Relaxed structures: CdGa2Se2Te2

In CdGa2Se2Te2, a fraction x of the Ga atoms was replaced by In. Every composition used one cell of 7 atoms with 2 of these sites, and the atoms and the lattice relaxed.

CdGa2Se2Te2 (C2), relaxed in optB88-vdW (VASP):
{"group": "C2", "cell": {"a": 8.403, "b": 11.355, "c": 5.983, "beta": 133.27}, "sites": [["Cd", "2a", 0, 0.9989, 0], ["Ga", "2a", 0, 0.5, 0], ["Ga", "2b", 0, 0.2623, 0.5], ["Se", "4c", 0.2322, 0.3662, 0.0004], ["Te", "4c", 0.2142, 0.6461, 0.4751]]}

CdGa2Se2Te2 (C2), relaxed in SCAN+rVV10 (VASP):
{"group": "C2", "cell": {"a": 8.337, "b": 11.167, "c": 5.946, "beta": 133.23}, "sites": [["Cd", "2a", 0, 0.9979, 0], ["Ga", "2a", 0, 0.5011, 0], ["Ga", "2b", 0, 0.2624, 0.5], ["Se", "4c", 0.2283, 0.3673, 0.9939], ["Te", "4c", 0.2174, 0.6449, 0.4759]]}

CdGa2Se2Te2 (C2), relaxed in r2SCAN+D3(BJ) (our DFT code):
{"group": "C2", "cell": {"a": 8.336, "b": 11.172, "c": 5.936, "beta": 133.22}, "sites": [["Cd", "2a", 0, 0.9983, 0], ["Ga", "2a", 0, 0.4998, 0], ["Ga", "2b", 0, 0.2628, 0.5], ["Se", "4c", 0.2277, 0.3677, 0.9927], ["Te", "4c", 0.2176, 0.6447, 0.474]]}

CdGa2Se2Te2 (C2), relaxed in SCAN0 (VASP):
{"group": "C2", "cell": {"a": 8.349, "b": 11.162, "c": 5.958, "beta": 133.15}, "sites": [["Cd", "2a", 0, 0.9985, 0], ["Ga", "2a", 0, 0.5001, 0], ["Ga", "2b", 0, 0.2632, 0.5], ["Se", "4c", 0.2239, 0.3689, 0.9856], ["Te", "4c", 0.2205, 0.6431, 0.4734]]}

CdGa2Se2Te2 (C2), relaxed in LDA (SIESTA):
{"group": "C2", "cell": {"a": 8.168, "b": 11.09, "c": 5.804, "beta": 133.28}, "sites": [["Cd", "2a", 0, 0.9972, 0], ["Ga", "2a", 0, 0.5014, 0], ["Ga", "2b", 0, 0.2618, 0.5], ["Se", "4c", 0.2389, 0.3646, 0.0118], ["Te", "4c", 0.2108, 0.6481, 0.4805]]}

CdInGaSe2Te2 (C2), relaxed in optB88-vdW (VASP):
{"group": "C2", "cell": {"a": 8.559, "b": 11.56, "c": 6.144, "beta": 133.36}, "sites": [["Cd", "2a", 0, 0.9991, 0], ["Ga", "2b", 0, 0.2621, 0.5], ["In", "2a", 0, 0.5011, 0], ["Se", "4c", 0.2415, 0.3608, 0.9918], ["Te", "4c", 0.2278, 0.651, 0.4991]]}

CdInGaSe2Te2 (C2), relaxed in SCAN+rVV10 (VASP):
{"group": "C2", "cell": {"a": 8.49, "b": 11.376, "c": 6.088, "beta": 133.24}, "sites": [["Cd", "2a", 0, 0.9992, 0], ["Ga", "2b", 0, 0.2615, 0.5], ["In", "2a", 0, 0.5012, 0], ["Se", "4c", 0.2377, 0.3624, 0.9849], ["Te", "4c", 0.2304, 0.6495, 0.4988]]}

CdInGaSe2Te2 (C2), relaxed in r2SCAN+D3(BJ) (our DFT code):
{"group": "C2", "cell": {"a": 8.505, "b": 11.382, "c": 6.105, "beta": 133.32}, "sites": [["Cd", "2a", 0, 0.9984, 0], ["Ga", "2b", 0, 0.2626, 0.5], ["In", "2a", 0, 0.501, 0], ["Se", "4c", 0.2368, 0.3625, 0.9833], ["Te", "4c", 0.2318, 0.6494, 0.4984]]}

CdInGaSe2Te2 (C2), relaxed in SCAN0 (VASP):
{"group": "C2", "cell": {"a": 8.522, "b": 11.37, "c": 6.108, "beta": 133.2}, "sites": [["Cd", "2a", 0, 0.9983, 0], ["Ga", "2b", 0, 0.2621, 0.5], ["In", "2a", 0, 0.5013, 0], ["Se", "4c", 0.2321, 0.3644, 0.9763], ["Te", "4c", 0.2344, 0.6476, 0.4973]]}

CdInGaSe2Te2 (C2), relaxed in LDA (SIESTA):
{"group": "C2", "cell": {"a": 8.294, "b": 11.288, "c": 5.953, "beta": 133.35}, "sites": [["Cd", "2a", 0, 0.9987, 0], ["Ga", "2b", 0, 0.2615, 0.5], ["In", "2a", 0, 0.502, 0], ["Se", "4c", 0.2489, 0.3588, 0.0039], ["Te", "4c", 0.2227, 0.653, 0.5031]]}

CdIn2Se2Te2 (C2), relaxed in r2SCAN (our DFT code):
{"group": "C2", "cell": {"a": 8.63, "b": 12.007, "c": 6.166, "beta": 133.76}, "sites": [["Cd", "2a", 0, 0.9984, 0], ["In", "2a", 0, 0.5004, 0], ["In", "2b", 0, 0.2618, 0.5], ["Se", "4c", 0.2494, 0.8703, 0.9877], ["Te", "4c", 0.2208, 0.6423, 0.4971]]}

CdIn2Se2Te2 (C2), relaxed in PBEsol (our DFT code):
{"group": "C2", "cell": {"a": 8.494, "b": 11.85, "c": 6.068, "beta": 133.84}, "sites": [["Cd", "2a", 0, 0.9986, 0], ["In", "2a", 0, 0.5005, 0], ["In", "2b", 0, 0.2612, 0.5], ["Se", "4c", 0.2409, 0.8675, 0.9734], ["Te", "4c", 0.2141, 0.6453, 0.4995]]}

CdIn2Se2Te2 (C2), relaxed in optB88-vdW (VASP):
{"group": "C2", "cell": {"a": 8.637, "b": 12.041, "c": 6.158, "beta": 133.99}, "sites": [["Cd", "2a", 0, 0.9987, 0], ["In", "2a", 0, 0.5003, 0], ["In", "2b", 0, 0.261, 0.5], ["Se", "4c", 0.2407, 0.8674, 0.9717], ["Te", "4c", 0.2141, 0.6455, 0.4981]]}

CdIn2Se2Te2 (C2), relaxed in SCAN+rVV10 (VASP):
{"group": "C2", "cell": {"a": 8.55, "b": 11.875, "c": 6.104, "beta": 133.73}, "sites": [["Cd", "2a", 0, 0.9993, 0], ["In", "2a", 0, 0.5012, 0], ["In", "2b", 0, 0.2604, 0.5], ["Se", "4c", 0.2462, 0.8686, 0.9813], ["Te", "4c", 0.2172, 0.6438, 0.4983]]}

CdIn2Se2Te2 (C2), relaxed in LDA (SIESTA):
{"group": "C2", "cell": {"a": 8.402, "b": 11.712, "c": 5.976, "beta": 134.32}, "sites": [["Cd", "2a", 0, 0.9979, 0], ["In", "2a", 0, 0.5004, 0], ["In", "2b", 0, 0.2604, 0.5], ["Se", "4c", 0.2317, 0.8654, 0.9571], ["Te", "4c", 0.2097, 0.6482, 0.5017]]}
